Relaxed point defects in Mg3ZnTe4 (P-43m)

Each is one defect in a periodic cell, named by the atoms that it adds and removes. Nearby atoms may have rearranged, and its site needn't be the most stable one. Unless it was free, the lattice is the bulk crystal's, which may come from another functional.

One interstitial K atom (KMg24Te32Zn8, net moment 1 μB), relaxed in r2SCAN+rVV10 with the lattice free:
65
Lattice="12.7596 -0.0162 -0.0647 -0.0165 12.7596 0.0649 12.6787 12.8076 12.7961" pbc="T T T"
Mg 9.531 9.575 0.039
Te 1.54 1.478 1.413
Te 4.885 4.824 1.413
Te 7.929 1.523 1.471
Te 11.179 4.826 1.477
Te 1.521 7.944 1.542
Te 4.824 11.194 1.536
Te 7.92 7.911 1.574
Te 11.196 11.187 1.574
Mg 12.743 3.077 2.982
Mg 3.27 6.38 3.046
Mg 6.383 3.19 3.093
Mg 9.563 6.352 3.2
Mg 12.754 9.544 3.2
Mg 6.358 9.561 3.204
Mg 3.157 12.74 3.158
Mg 9.545 12.748 3.204
Te 14.692 4.414 4.281
Te 4.988 14.118 4.749
Te 7.817 4.874 4.807
Te 11.26 7.846 4.822
Te 17.489 7.953 4.76
Te 7.963 11.143 4.848
Te 14.233 11.29 4.808
Te 11.137 14.377 4.825
Mg 16.142 15.707 6.156
Zn 19.017 6.399 6.296
Mg 15.894 9.65 6.316
Mg 9.612 9.495 6.382
Zn 6.446 12.661 6.403
Zn 12.691 12.849 6.361
Mg 9.44 15.972 6.381
K 13.98 17.87 7.315
Zn 11.652 20.197 7.537
Te 20.545 7.961 7.826
Te 11.129 11.321 7.891
Te 17.528 11.27 7.881
Te 20.58 14.321 7.882
Te 14.244 14.417 7.893
Te 17.432 17.606 7.893
Te 14.325 8.195 8.1
Te 10.895 17.54 8.165
Mg 19.071 9.63 9.506
Mg 15.865 12.81 9.531
Mg 22.219 12.779 9.506
Mg 19.04 15.984 9.531
Mg 12.572 9.693 9.622
Mg 22.157 19.278 9.622
Mg 12.572 15.873 9.718
Mg 15.976 19.278 9.718
Te 20.601 11.249 11.182
Te 14.225 11.273 11.187
Te 23.829 14.236 11.246
Te 17.505 14.345 11.182
Te 20.577 17.625 11.187
Te 14.187 17.663 11.185
Te 23.845 20.748 11.279
Te 17.597 20.78 11.311
Zn 19.051 12.798 12.725
Mg 15.853 15.996 12.727
Mg 22.226 15.989 12.723
Zn 12.657 19.192 12.817
Zn 19.137 19.164 12.778
Mg 15.844 22.383 12.788
Zn 12.669 25.472 12.843
